Relaxed structures from a DFT study of an N vacancy near the interface of pseudomorphic Al0.25Ga0.75N on GaN(0001)

They can include metastable forms and reference structures, such as a clean host or a free molecule. Learned potentials proposed many of the starting structures, and made any amorphous part.

A periodic cell (Al20Ga140N159, net moment 1 μB), relaxed in r2SCAN:
319
Lattice="12.7344 0 0 0 11.0283 0 0 0 25.7721" pbc="T T T"
N 0 1.833 0.713
N 3.176 1.814 0.657
N 6.372 1.815 0.703
N 9.549 1.831 0.668
N 4.776 4.514 0.652
N 1.589 4.591 0.711
N 7.957 4.59 0.711
N 11.143 4.589 0.715
N 0.008 7.34 0.681
N 3.215 7.324 0.744
N 6.334 7.322 0.696
N 9.54 7.342 0.726
N 1.596 10.09 0.714
N 4.772 10.099 0.71
N 7.956 10.091 0.713
N 11.14 10.1 0.717
Ga 1.594 0.907 1.337
Ga 4.769 0.913 1.331
Ga 7.965 0.907 1.337
Ga 11.136 0.918 1.339
Ga 3.173 3.644 1.316
Ga 6.376 3.649 1.328
Ga 0 3.673 1.349
Ga 9.549 3.667 1.338
Ga 11.146 6.431 1.345
Ga 0 9.177 1.342
Ga 6.357 9.171 1.34
Ga 4.779 6.317 1.383
Ga 1.604 6.43 1.358
Ga 7.933 6.43 1.358
Ga 3.191 9.177 1.352
Ga 9.548 9.182 1.354
N 1.59 0.929 3.293
N 4.772 0.938 3.287
N 7.962 0.931 3.293
N 11.14 0.93 3.295
N 0.004 3.696 3.301
N 3.173 3.675 3.272
N 6.375 3.677 3.279
N 9.545 3.694 3.294
N 11.143 6.449 3.302
N 1.667 6.465 3.317
N 7.877 6.465 3.316
N 0 9.194 3.297
N 3.184 9.224 3.298
N 6.364 9.222 3.29
N 9.548 9.197 3.304
Ga 4.774 4.657 3.801
Ga 3.184 1.847 3.931
Ga 6.364 1.847 3.928
Ga 0 1.852 3.929
Ga 9.549 1.853 3.933
Ga 1.604 4.616 3.928
Ga 7.947 4.616 3.928
Ga 11.141 4.608 3.933
Ga 0.025 7.361 3.939
Ga 9.522 7.361 3.936
Ga 1.585 10.121 3.935
Ga 4.775 10.136 3.933
Ga 7.961 10.121 3.935
Ga 11.142 10.116 3.934
Ga 3.308 7.402 3.975
Ga 6.237 7.402 3.977
N 4.774 4.643 5.806
N 3.185 1.858 5.883
N 6.364 1.857 5.881
N 9.55 1.852 5.886
N 12.733 1.852 5.885
N 1.589 4.611 5.883
N 7.96 4.611 5.882
N 11.141 4.608 5.888
N 0 7.365 5.89
N 3.177 7.373 5.927
N 6.372 7.374 5.929
N 9.549 7.365 5.888
N 1.591 10.127 5.89
N 4.775 10.13 5.89
N 7.957 10.127 5.89
N 11.142 10.121 5.888
Ga 1.591 0.938 6.523
Ga 4.775 0.939 6.524
Ga 7.957 0.938 6.523
Ga 11.142 0.932 6.522
Ga 0 3.689 6.522
Ga 3.194 3.705 6.493
Ga 6.355 3.705 6.493
Ga 9.549 3.69 6.522
Ga 1.587 6.445 6.529
Ga 7.962 6.445 6.529
Ga 11.141 6.446 6.521
Ga 4.774 6.452 6.534
Ga 0 9.204 6.526
Ga 3.183 9.216 6.538
Ga 6.366 9.217 6.538
Ga 9.548 9.204 6.526
N 1.591 0.933 8.477
N 4.774 0.933 8.477
N 7.957 0.933 8.477
N 11.142 0.93 8.477
N 0 3.688 8.479
N 3.189 3.693 8.457
N 6.36 3.693 8.459
N 9.549 3.688 8.477
N 1.589 6.444 8.483
N 4.774 6.442 8.486
N 7.96 6.444 8.483
N 11.141 6.445 8.477
N 0 9.202 8.48
N 3.183 9.207 8.491
N 6.365 9.207 8.489
N 9.549 9.202 8.482
Ga 12.733 1.849 9.115
Ga 3.183 1.856 9.106
Ga 6.365 1.855 9.108
Ga 9.55 1.85 9.113
Ga 1.596 4.605 9.11
Ga 4.773 4.607 9.117
Ga 7.956 4.605 9.11
Ga 11.14 4.607 9.114
Ga 3.181 7.363 9.117
Ga 6.368 7.364 9.114
Ga 9.551 7.362 9.118
Ga 12.732 7.363 9.116
Ga 1.589 10.124 9.12
Ga 4.776 10.127 9.123
Ga 7.958 10.124 9.12
Ga 11.143 10.121 9.117
N 3.182 1.849 11.061
N 6.366 1.846 11.066
N 9.55 1.846 11.066
N 12.733 1.843 11.071
N 1.595 4.603 11.068
N 4.772 4.603 11.071
N 7.959 4.603 11.068
N 11.139 4.604 11.07
N 3.183 7.358 11.073
N 6.366 7.361 11.068
N 9.55 7.357 11.074
N 12.733 7.36 11.068
N 1.588 10.12 11.074
N 4.777 10.121 11.077
N 7.957 10.12 11.074
N 11.144 10.118 11.072
Ga 1.593 0.929 11.709
Ga 4.773 0.931 11.709
Ga 7.959 0.929 11.709
Ga 11.14 0.927 11.71
Ga -0.001 3.684 11.697
Ga 3.182 3.682 11.711
Ga 6.366 3.684 11.7
Ga 9.549 3.682 11.709
Ga 1.589 6.441 11.709
Ga 4.776 6.442 11.71
Ga 7.956 6.44 11.709
Ga 11.143 6.441 11.711
Ga 3.182 9.198 11.701
Ga 6.367 9.197 11.712
Ga 9.55 9.198 11.701
Ga 12.733 9.196 11.712
N 6.366 3.68 13.647
N 12.733 3.68 13.645
N 3.182 9.194 13.648
N 9.55 9.194 13.648
N 1.622 0.941 13.67
N 4.743 0.942 13.669
N 7.988 0.941 13.67
N 11.11 0.94 13.67
N 3.182 3.644 13.67
N 9.549 3.644 13.669
N 1.559 6.454 13.67
N 4.805 6.455 13.67
N 7.927 6.454 13.67
N 11.172 6.455 13.671
N 6.366 9.158 13.671
N 12.733 9.158 13.671
Ga -0.001 1.842 14.286
Al 3.182 1.841 14.275
Ga 6.366 1.842 14.287
Al 9.55 1.841 14.274
Ga 1.59 4.598 14.287
Ga 4.774 4.598 14.287
Ga 7.958 4.598 14.287
Ga 11.141 4.598 14.287
Al -0.001 7.355 14.275
Ga 3.182 7.355 14.287
Al 6.366 7.355 14.274
Ga 9.55 7.356 14.287
Ga 1.591 10.113 14.287
Ga 4.774 10.113 14.286
Ga 7.958 10.113 14.287
Ga 11.141 10.112 14.288
N 3.182 1.837 16.168
N 9.55 1.837 16.168
N 6.366 1.873 16.243
N 12.733 1.873 16.243
N 1.559 4.577 16.243
N 4.805 4.577 16.243
N 7.927 4.577 16.243
N 11.172 4.577 16.243
N 3.182 7.387 16.243
N 6.366 7.352 16.168
N 9.55 7.387 16.244
N 12.733 7.352 16.169
N 1.621 10.091 16.244
N 4.743 10.09 16.243
N 7.989 10.091 16.244
N 11.11 10.091 16.245
Ga 1.596 0.921 16.848
Ga 4.768 0.92 16.847
Ga 7.964 0.921 16.848
Ga 11.135 0.921 16.848
Ga 3.182 3.668 16.847
Al 6.366 3.675 16.843
Ga 9.55 3.668 16.848
Al 12.732 3.675 16.844
Ga 1.584 6.436 16.848
Ga 4.78 6.436 16.848
Ga 7.952 6.436 16.848
Ga 11.147 6.436 16.849
Al 3.182 9.189 16.844
Ga 6.366 9.182 16.848
Al 9.549 9.189 16.845
Ga 12.733 9.182 16.849
N 6.366 3.671 18.735
N 12.732 3.671 18.735
N 3.182 9.185 18.735
N 9.549 9.185 18.737
N 1.622 0.932 18.804
N 4.741 0.931 18.804
N 7.992 0.932 18.805
N 11.108 0.933 18.805
N 3.181 3.633 18.804
N 9.55 3.633 18.805
N 1.557 6.448 18.805
N 4.807 6.448 18.805
N 7.925 6.448 18.804
N 11.174 6.448 18.806
N 6.365 9.147 18.805
N 12.732 9.147 18.807
Al 3.181 1.831 19.405
Ga 6.366 1.838 19.406
Al 9.55 1.833 19.409
Ga 12.732 1.84 19.41
Ga 1.583 4.588 19.408
Ga 4.779 4.586 19.407
Ga 7.953 4.588 19.408
Ga 11.147 4.587 19.411
Al 6.366 7.347 19.409
Al 12.733 7.347 19.412
Ga 3.182 7.354 19.41
Ga 9.549 7.353 19.413
Ga 1.596 10.1 19.412
Ga 4.768 10.099 19.412
Ga 7.963 10.1 19.412
Ga 11.135 10.101 19.412
N 3.181 1.825 21.293
N 9.55 1.83 21.298
N -0.001 7.343 21.302
N 6.366 7.343 21.298
N 6.367 1.863 21.362
N 12.733 1.868 21.368
N 1.554 4.57 21.366
N 4.807 4.565 21.365
N 7.927 4.57 21.365
N 11.174 4.569 21.369
N 3.182 7.381 21.367
N 9.549 7.381 21.372
N 1.624 10.079 21.37
N 4.741 10.078 21.37
N 7.99 10.079 21.37
N 11.108 10.081 21.37
Ga 1.595 0.912 21.971
Ga 4.767 0.912 21.968
Ga 7.965 0.912 21.971
Ga 11.134 0.914 21.974
Ga 3.176 3.656 21.961
Al 6.37 3.664 21.962
Ga 9.549 3.661 21.973
Al 12.732 3.668 21.973
Ga 1.585 6.43 21.977
Ga 4.78 6.427 21.968
Ga 7.949 6.429 21.977
Ga 11.148 6.429 21.978
Al 3.182 9.177 21.978
Ga 6.365 9.17 21.978
Al 9.549 9.18 21.977
Ga 12.732 9.173 21.976
N 1.622 0.923 23.926
N 4.739 0.926 23.923
N 7.995 0.924 23.927
N 11.106 0.929 23.93
N 3.171 3.617 23.913
N 9.55 3.626 23.929
N 6.377 3.657 23.85
N 12.732 3.667 23.866
N 1.561 6.446 23.937
N 4.809 6.433 23.924
N 7.917 6.445 23.937
N 11.176 6.446 23.937
N 6.364 9.13 23.938
N 12.732 9.137 23.934
N 3.183 9.17 23.874
N 9.55 9.177 23.87
Ga -0.001 1.832 24.532
Al 3.179 1.821 24.532
Ga 6.368 1.826 24.524
Al 9.549 1.828 24.541
Ga 1.586 4.584 24.53
Ga 4.778 4.562 24.492
Ga 7.954 4.583 24.531
Ga 11.145 4.584 24.535
Ga 3.195 7.335 24.548
Ga 9.546 7.345 24.542
Ga 1.595 10.092 24.534
Ga 4.77 10.095 24.532
Ga 7.961 10.092 24.534
Ga 11.137 10.097 24.535
Al 0.002 7.341 24.551
Al 6.354 7.331 24.555

A periodic cell (Al20Ga140N159, charge +1), relaxed in r2SCAN:
319
Lattice="12.7344 0 0 0 11.0283 0 0 0 25.7721" pbc="T T T"
N -0.001 1.839 0.711
N 3.184 1.842 0.668
N 6.365 1.844 0.712
N 9.55 1.837 0.666
N 1.588 4.594 0.712
N 4.776 4.598 0.728
N 7.958 4.594 0.711
N 11.143 4.594 0.711
N 0.001 7.352 0.668
N 3.185 7.353 0.728
N 6.364 7.352 0.679
N 9.549 7.354 0.713
N 1.595 10.107 0.713
N 4.773 10.111 0.711
N 7.958 10.108 0.713
N 11.14 10.108 0.711
Ga 1.595 0.923 1.332
Ga 4.769 0.926 1.332
Ga 7.964 0.923 1.332
Ga 11.136 0.921 1.333
Ga 3.173 3.668 1.331
Ga 6.376 3.674 1.342
Ga 9.553 3.668 1.332
Ga 12.73 3.673 1.344
Ga 1.577 6.43 1.331
Ga 4.78 6.437 1.268
Ga 7.963 6.43 1.33
Ga 11.146 6.435 1.332
Ga 3.184 9.201 1.342
Ga 6.365 9.196 1.33
Ga 9.551 9.192 1.344
Ga 12.732 9.186 1.333
N 1.601 0.92 3.291
N 4.772 0.922 3.29
N 7.951 0.921 3.29
N 11.14 0.919 3.29
N 0.002 3.675 3.297
N 3.19 3.694 3.289
N 6.359 3.696 3.296
N 9.547 3.673 3.29
N 1.607 6.431 3.289
N 7.936 6.431 3.288
N 11.143 6.433 3.291
N 0.002 9.187 3.29
N 3.196 9.175 3.296
N 6.351 9.172 3.288
N 9.546 9.19 3.297
Ga 3.186 1.838 3.938
Ga 6.362 1.838 3.934
Ga 9.55 1.835 3.934
Ga 12.733 1.835 3.931
Ga 1.585 4.592 3.936
Ga 4.774 4.593 3.937
Ga 7.966 4.592 3.936
Ga 11.141 4.592 3.932
Ga 3.175 7.355 3.938
Ga 6.367 7.352 3.937
Ga 9.55 7.356 3.933
Ga 12.73 7.357 3.937
Ga 1.587 10.109 3.933
Ga 4.775 10.117 3.936
Ga 7.959 10.109 3.933
Ga 11.142 10.111 3.931
N 0 1.836 5.883
N 3.184 1.842 5.885
N 6.365 1.842 5.883
N 9.549 1.836 5.885
N 1.59 4.595 5.883
N 4.774 4.608 5.874
N 7.96 4.595 5.883
N 11.141 4.594 5.883
N 3.193 7.346 5.874
N 6.355 7.346 5.873
N 0.002 7.352 5.884
N 9.547 7.351 5.881
N 1.594 10.107 5.882
N 4.775 10.113 5.883
N 7.954 10.107 5.882
N 11.142 10.107 5.883
Ga 1.59 0.92 6.527
Ga 4.775 0.923 6.53
Ga 7.958 0.919 6.526
Ga 11.142 0.917 6.526
Ga 3.176 3.677 6.527
Ga 6.373 3.676 6.527
Ga 9.553 3.673 6.528
Ga 12.73 3.673 6.528
Ga 1.586 6.428 6.527
Ga 4.774 6.434 6.544
Ga 7.962 6.428 6.526
Ga 11.141 6.431 6.526
Ga 3.185 9.197 6.527
Ga 6.364 9.197 6.526
Ga 9.55 9.191 6.527
Ga 12.733 9.191 6.527
N 1.592 0.919 8.475
N 4.775 0.919 8.476
N 7.957 0.919 8.475
N 11.142 0.919 8.476
N 0 3.676 8.479
N 3.185 3.678 8.473
N 6.364 3.678 8.475
N 9.549 3.676 8.476
N 1.594 6.434 8.473
N 4.774 6.433 8.481
N 7.956 6.434 8.472
N 11.141 6.433 8.475
N 0 9.191 8.476
N 3.183 9.188 8.475
N 6.366 9.188 8.472
N 9.549 9.19 8.477
Ga -0.001 1.836 9.12
Ga 3.183 1.838 9.118
Ga 6.367 1.837 9.12
Ga 9.55 1.838 9.117
Ga 1.592 4.596 9.12
Ga 4.774 4.595 9.125
Ga 7.96 4.596 9.12
Ga 11.141 4.596 9.12
Ga -0.001 7.353 9.117
Ga 3.181 7.352 9.125
Ga 6.368 7.353 9.122
Ga 9.55 7.352 9.119
Ga 1.59 10.11 9.12
Ga 4.776 10.11 9.12
Ga 7.957 10.11 9.119
Ga 11.143 10.11 9.12
N 0 1.835 11.071
N 3.183 1.839 11.066
N 6.367 1.836 11.071
N 9.55 1.838 11.066
N 1.594 4.597 11.07
N 4.773 4.597 11.073
N 7.96 4.597 11.07
N 11.14 4.597 11.071
N 3.183 7.35 11.073
N 9.55 7.349 11.07
N 0 7.352 11.065
N 6.367 7.353 11.068
N 1.59 10.111 11.07
N 4.777 10.111 11.07
N 7.955 10.111 11.07
N 11.144 10.11 11.071
Ga 1.593 0.92 11.714
Ga 4.773 0.92 11.714
Ga 7.96 0.92 11.714
Ga 11.14 0.92 11.714
Ga -0.001 3.676 11.703
Ga 3.182 3.674 11.716
Ga 6.367 3.676 11.705
Ga 9.55 3.674 11.714
Ga 1.589 6.434 11.716
Ga 4.776 6.435 11.717
Ga 7.957 6.434 11.716
Ga 11.143 6.434 11.714
Ga -0.001 9.188 11.714
Ga 3.183 9.191 11.705
Ga 6.367 9.189 11.716
Ga 9.55 9.19 11.703
N -0.001 3.677 13.648
N 6.366 3.677 13.649
N 3.183 9.191 13.649
N 9.55 9.191 13.647
N 1.622 0.937 13.671
N 4.744 0.937 13.671
N 7.989 0.937 13.671
N 11.111 0.937 13.671
N 3.183 3.641 13.672
N 9.55 3.641 13.671
N 1.56 6.451 13.672
N 4.806 6.452 13.673
N 7.927 6.451 13.672
N 11.173 6.452 13.671
N -0.001 9.155 13.671
N 6.366 9.155 13.672
Ga -0.001 1.839 14.29
Al 3.183 1.838 14.278
Ga 6.367 1.839 14.29
Al 9.55 1.839 14.277
Ga 1.591 4.595 14.291
Ga 4.775 4.595 14.291
Ga 7.958 4.595 14.291
Ga 11.142 4.596 14.29
Al -0.001 7.353 14.277
Ga 3.183 7.353 14.291
Al 6.367 7.353 14.278
Ga 9.55 7.353 14.29
Ga 1.591 10.11 14.29
Ga 4.774 10.11 14.291
Ga 7.959 10.11 14.29
Ga 11.141 10.109 14.29
N 3.183 1.839 16.171
N 9.55 1.839 16.17
N -0.001 1.875 16.245
N 6.366 1.875 16.246
N 1.56 4.578 16.246
N 4.805 4.578 16.247
N 7.927 4.578 16.246
N 11.173 4.578 16.245
N -0.001 7.353 16.171
N 3.183 7.389 16.247
N 6.366 7.353 16.172
N 9.55 7.389 16.246
N 1.622 10.092 16.246
N 4.744 10.092 16.247
N 7.989 10.092 16.246
N 11.111 10.092 16.245
Ga 1.597 0.923 16.849
Ga 4.768 0.923 16.85
Ga 7.964 0.923 16.849
Ga 11.136 0.923 16.849
Al -0.001 3.677 16.845
Ga 3.183 3.67 16.85
Al 6.366 3.677 16.846
Ga 9.55 3.67 16.849
Ga 1.585 6.437 16.85
Ga 7.952 6.437 16.85
Ga 11.148 6.438 16.849
Ga -0.001 9.184 16.849
Al 3.183 9.191 16.846
Al 9.55 9.191 16.845
Ga 4.781 6.438 16.851
Ga 6.366 9.184 16.85
N -0.001 3.677 18.738
N 6.366 3.677 18.74
N 3.183 9.191 18.74
N 9.549 9.191 18.738
N 1.624 0.939 18.808
N 4.741 0.939 18.809
N 7.991 0.939 18.808
N 11.108 0.939 18.807
N 3.183 3.639 18.809
N 9.549 3.639 18.808
N 1.558 6.453 18.809
N 4.807 6.453 18.81
N 7.925 6.453 18.809
N 11.175 6.453 18.808
N -0.001 9.153 18.808
N 6.366 9.153 18.809
Ga -0.001 1.845 19.408
Al 3.183 1.839 19.409
Ga 6.366 1.845 19.409
Al 9.55 1.839 19.408
Ga 1.585 4.593 19.409
Ga 4.78 4.593 19.41
Ga 7.953 4.593 19.409
Ga 11.147 4.593 19.408
Al -0.001 7.353 19.409
Ga 3.182 7.36 19.41
Al 6.367 7.353 19.41
Ga 9.55 7.36 19.409
Ga 1.596 10.107 19.409
Ga 4.769 10.107 19.41
Ga 7.964 10.107 19.409
Ga 11.136 10.107 19.409
N 3.183 1.84 21.302
N 9.55 1.839 21.299
N -0.001 7.353 21.301
N 6.366 7.353 21.303
N -0.001 1.877 21.37
N 6.366 1.878 21.371
N 1.558 4.577 21.372
N 4.807 4.578 21.374
N 7.925 4.577 21.372
N 11.175 4.577 21.37
N 3.183 7.391 21.374
N 9.55 7.391 21.371
N 1.624 10.091 21.371
N 4.742 10.091 21.373
N 7.991 10.091 21.371
N 11.109 10.091 21.37
Ga 1.596 0.924 21.968
Ga 4.768 0.924 21.968
Ga 7.965 0.924 21.968
Ga 11.135 0.923 21.968
Ga 3.182 3.67 21.968
Al 6.367 3.677 21.97
Ga 9.551 3.669 21.968
Al 12.732 3.676 21.97
Ga 1.583 6.438 21.968
Ga 4.781 6.438 21.967
Ga 7.953 6.438 21.968
Ga 11.148 6.437 21.968
Al 3.182 9.192 21.971
Ga 6.367 9.185 21.968
Al 9.55 9.191 21.97
Ga 12.733 9.184 21.969
N 1.626 0.94 23.93
N 4.74 0.941 23.931
N 7.992 0.94 23.93
N 11.107 0.94 23.929
N 3.183 3.638 23.934
N 9.55 3.636 23.929
N -0.001 3.676 23.866
N 6.365 3.678 23.87
N 1.557 6.454 23.934
N 4.809 6.455 23.938
N 7.923 6.455 23.933
N 11.177 6.454 23.93
N -0.001 9.151 23.93
N 3.183 9.19 23.871
N 6.366 9.15 23.934
N 9.55 9.191 23.867
Al 3.182 1.838 24.536
Ga 6.367 1.841 24.526
Al 9.551 1.838 24.536
Ga 12.732 1.842 24.526
Ga 1.584 4.592 24.526
Ga 4.778 4.591 24.516
Ga 7.958 4.593 24.524
Ga 11.145 4.593 24.526
Ga 3.18 7.358 24.517
Al 6.369 7.355 24.528
Ga 9.552 7.358 24.526
Al 12.732 7.354 24.537
Ga 1.592 10.11 24.526
Ga 4.771 10.111 24.525
Ga 7.964 10.11 24.526
Ga 11.138 10.109 24.526

A periodic cell (Al20Ga140N159, charge +3), relaxed in r2SCAN:
319
Lattice="12.7344 0 0 0 11.0283 0 0 0 25.7721" pbc="T T T"
N 6.397 7.372 0.642
N 3.183 1.837 0.661
N 6.366 1.839 0.706
N 9.552 1.841 0.657
N 12.731 1.843 0.702
N 1.589 4.595 0.706
N 4.777 4.568 0.701
N 7.957 4.596 0.705
N 11.144 4.594 0.702
N 0 7.354 0.659
N 3.16 7.369 0.701
N 9.552 7.356 0.703
N 1.591 10.109 0.704
N 4.774 10.109 0.706
N 7.963 10.11 0.703
N 11.141 10.11 0.704
Ga 4.779 6.437 0.792
Ga 1.585 0.925 1.305
Ga 4.77 0.926 1.316
Ga 7.973 0.926 1.305
Ga 11.137 0.923 1.318
Ga 3.165 3.662 1.303
Ga 6.385 3.667 1.314
Ga 9.557 3.667 1.319
Ga 12.726 3.672 1.331
Ga 1.568 6.427 1.302
Ga 7.973 6.428 1.3
Ga 11.146 6.431 1.305
Ga 3.18 9.211 1.314
Ga 6.371 9.207 1.3
Ga 9.556 9.193 1.326
Ga 12.728 9.188 1.315
N 1.579 0.928 3.272
N 4.772 0.918 3.287
N 7.972 0.928 3.272
N 11.139 0.922 3.281
N 0.001 3.68 3.291
N 3.167 3.672 3.276
N 6.38 3.675 3.283
N 9.545 3.679 3.283
N 1.582 6.421 3.275
N 7.957 6.421 3.272
N 11.142 6.419 3.271
N 3.186 9.206 3.283
N 6.359 9.201 3.274
N 9.55 9.186 3.29
N 12.732 9.184 3.283
Ga 3.157 1.788 3.939
Ga 6.39 1.787 3.935
Ga 9.564 1.847 3.935
Ga 12.718 1.846 3.932
Ga 11.14 4.585 3.933
Ga 9.601 7.358 3.932
Ga 12.679 7.359 3.937
Ga 11.142 10.12 3.93
Ga 1.544 10.152 3.933
Ga 8.002 10.152 3.933
Ga 1.571 4.585 3.953
Ga 7.977 4.585 3.952
Ga 4.774 10.122 3.953
Ga 4.772 4.216 4.058
Ga 2.851 7.542 4.057
Ga 6.694 7.543 4.06
N 3.181 1.842 5.88
N 6.366 1.842 5.878
N 9.55 1.837 5.881
N 12.732 1.837 5.879
N 1.588 4.595 5.889
N 4.773 4.59 5.891
N 7.96 4.595 5.888
N 11.141 4.596 5.88
N 0.001 7.351 5.879
N 3.177 7.356 5.89
N 6.37 7.357 5.892
N 9.546 7.35 5.876
N 1.592 10.109 5.877
N 4.774 10.115 5.888
N 7.954 10.108 5.876
N 11.141 10.107 5.878
Ga 1.58 0.922 6.543
Ga 4.774 0.931 6.547
Ga 7.967 0.922 6.542
Ga 11.141 0.916 6.536
Ga 9.561 3.669 6.541
Ga 12.72 3.668 6.542
Ga 4.773 6.434 6.531
Ga 11.14 6.427 6.542
Ga 9.555 9.192 6.54
Ga 12.727 9.193 6.54
Ga 3.147 3.663 6.569
Ga 6.4 3.663 6.569
Ga 1.559 6.412 6.568
Ga 7.988 6.412 6.568
Ga 3.183 9.228 6.569
Ga 6.364 9.228 6.569
N 1.591 0.919 8.479
N 4.774 0.921 8.481
N 7.956 0.919 8.479
N 11.141 0.919 8.476
N 3.182 3.677 8.489
N 6.366 3.677 8.491
N 9.549 3.677 8.479
N 12.733 3.677 8.482
N 1.591 6.433 8.488
N 4.773 6.434 8.457
N 7.957 6.433 8.488
N 11.141 6.434 8.479
N -0.001 9.191 8.477
N 3.183 9.192 8.49
N 6.365 9.192 8.488
N 9.548 9.19 8.479
Ga 3.181 1.834 9.141
Ga 6.367 1.832 9.143
Ga 9.552 1.838 9.133
Ga 12.73 1.836 9.135
Ga 1.585 4.593 9.146
Ga 4.773 4.597 9.14
Ga 7.965 4.593 9.146
Ga 11.14 4.596 9.137
Ga 3.182 7.351 9.14
Ga 6.365 7.352 9.137
Ga 9.554 7.356 9.14
Ga 12.728 7.357 9.138
Ga 1.583 10.113 9.141
Ga 4.775 10.116 9.147
Ga 7.963 10.113 9.141
Ga 11.142 10.112 9.133
N -0.001 1.836 11.076
N 3.183 1.839 11.075
N 6.366 1.836 11.08
N 9.549 1.839 11.071
N 1.593 4.597 11.081
N 4.772 4.6 11.076
N 7.96 4.597 11.081
N 11.139 4.597 11.077
N 3.185 7.349 11.075
N -0.001 7.353 11.073
N 6.364 7.352 11.07
N 9.55 7.35 11.078
N 1.589 10.111 11.079
N 4.777 10.112 11.082
N 7.955 10.111 11.078
N 11.144 10.111 11.074
Ga 1.591 0.921 11.73
Ga 4.773 0.922 11.733
Ga 7.961 0.921 11.73
Ga 11.14 0.92 11.726
Ga 3.183 3.675 11.731
Ga 6.366 3.677 11.72
Ga 9.551 3.674 11.729
Ga 12.731 3.676 11.718
Ga 1.589 6.435 11.73
Ga 4.776 6.435 11.733
Ga 7.957 6.435 11.73
Ga 11.143 6.434 11.729
Ga 3.181 9.191 11.719
Ga 6.367 9.189 11.73
Ga 9.551 9.192 11.718
Ga 12.732 9.19 11.729
N 1.622 0.938 13.678
N 4.744 0.937 13.681
N 7.988 0.938 13.678
N 11.111 0.938 13.675
N 3.183 3.642 13.679
N 9.549 3.641 13.678
N -0.001 3.677 13.655
N 6.365 3.678 13.656
N 1.561 6.452 13.678
N 4.805 6.452 13.68
N 7.926 6.452 13.678
N 11.172 6.452 13.678
N -0.001 9.155 13.678
N 3.183 9.19 13.656
N 6.366 9.154 13.678
N 9.549 9.191 13.655
Al 3.182 1.839 14.287
Ga 6.367 1.84 14.3
Al 9.55 1.839 14.284
Ga 12.733 1.839 14.298
Ga 1.59 4.596 14.3
Ga 4.775 4.596 14.302
Ga 7.957 4.596 14.3
Ga 11.142 4.596 14.298
Al -0.001 7.353 14.286
Ga 3.183 7.353 14.302
Al 6.366 7.353 14.289
Ga 9.55 7.354 14.299
Ga 1.591 10.11 14.299
Ga 4.774 10.109 14.301
Ga 7.958 10.11 14.299
Ga 11.141 10.11 14.297
N 3.183 1.84 16.177
N 9.55 1.839 16.175
N -0.001 1.874 16.249
N 11.173 4.578 16.25
N 0 7.353 16.176
N 6.366 7.353 16.18
N 11.111 10.092 16.249
N 6.367 1.876 16.252
N 1.561 4.579 16.253
N 4.805 4.58 16.255
N 7.927 4.579 16.253
N 3.184 7.388 16.255
N 9.549 7.388 16.251
N 1.623 10.092 16.252
N 4.744 10.091 16.254
N 7.988 10.092 16.251
Ga 1.596 0.924 16.85
Ga 4.769 0.924 16.85
Ga 7.965 0.924 16.849
Ga 11.136 0.923 16.85
Al 6.366 3.678 16.85
Ga 9.55 3.67 16.849
Al 12.733 3.676 16.846
Ga 11.148 6.437 16.849
Al 9.55 9.191 16.846
Ga 12.733 9.184 16.849
Ga 3.183 3.67 16.853
Ga 1.585 6.438 16.853
Ga 4.781 6.438 16.856
Ga 7.952 6.438 16.853
Al 3.182 9.191 16.85
Ga 6.367 9.184 16.854
N 6.365 3.678 18.746
N 12.733 3.677 18.739
N 3.182 9.189 18.746
N 9.551 9.192 18.739
N 1.624 0.939 18.809
N 4.742 0.939 18.809
N 7.992 0.94 18.809
N 11.109 0.939 18.808
N 3.184 3.64 18.816
N 9.551 3.639 18.808
N 1.56 6.454 18.815
N 4.808 6.453 18.82
N 7.924 6.454 18.815
N 11.175 6.453 18.808
N 6.367 9.152 18.816
N 12.733 9.154 18.808
Al 3.182 1.837 19.401
Ga 6.367 1.843 19.4
Al 9.551 1.839 19.402
Ga 12.733 1.845 19.401
Ga 1.583 4.592 19.399
Ga 4.78 4.593 19.408
Ga 7.956 4.592 19.399
Ga 11.147 4.593 19.401
Ga 3.183 7.359 19.407
Al 6.367 7.353 19.41
Ga 9.553 7.361 19.399
Al 12.732 7.355 19.401
Ga 1.593 10.108 19.4
Ga 4.77 10.109 19.4
Ga 7.967 10.108 19.4
Ga 11.137 10.108 19.401
N 3.182 1.836 21.298
N 9.552 1.839 21.297
N 6.365 7.352 21.317
N 12.732 7.355 21.297
N 6.368 1.874 21.367
N 12.733 1.877 21.367
N 1.555 4.575 21.367
N 4.807 4.579 21.389
N 7.929 4.575 21.367
N 11.175 4.578 21.367
N 3.185 7.39 21.389
N 9.553 7.393 21.366
N 1.621 10.093 21.367
N 4.742 10.095 21.368
N 7.995 10.093 21.366
N 11.11 10.092 21.367
Ga 3.172 3.663 21.944
Al 6.376 3.671 21.949
Ga 1.573 6.433 21.943
Ga 7.965 6.433 21.944
Al 3.181 9.203 21.949
Ga 6.37 9.198 21.944
Ga 1.593 0.924 21.954
Ga 4.769 0.926 21.953
Ga 7.969 0.924 21.953
Ga 11.136 0.923 21.955
Ga 9.554 3.668 21.953
Al 12.73 3.675 21.957
Ga 4.781 6.438 21.958
Ga 11.148 6.436 21.953
Al 9.553 9.192 21.957
Ga 12.731 9.186 21.954
N 1.621 0.941 23.925
N 4.74 0.942 23.926
N 7.998 0.942 23.924
N 11.107 0.94 23.923
N 3.17 3.627 23.92
N 9.553 3.637 23.923
N 6.381 3.666 23.857
N 12.732 3.677 23.86
N 1.542 6.448 23.92
N 7.939 6.449 23.917
N 11.177 6.452 23.924
N 3.18 9.209 23.857
N 6.371 9.168 23.918
N 9.553 9.191 23.861
N 12.733 9.151 23.925
N 4.809 6.454 23.999
Ga 4.778 4.535 24.446
Ga 3.131 7.386 24.446
Al 3.177 1.828 24.519
Ga 6.373 1.83 24.507
Al 9.556 1.84 24.52
Ga 12.728 1.844 24.509
Ga 1.577 4.589 24.506
Ga 7.967 4.591 24.504
Ga 11.145 4.593 24.508
Al 6.415 7.381 24.465
Ga 9.562 7.361 24.505
Al 12.722 7.356 24.518
Ga 1.581 10.117 24.507
Ga 4.774 10.116 24.503
Ga 7.974 10.117 24.505
Ga 11.139 10.112 24.509
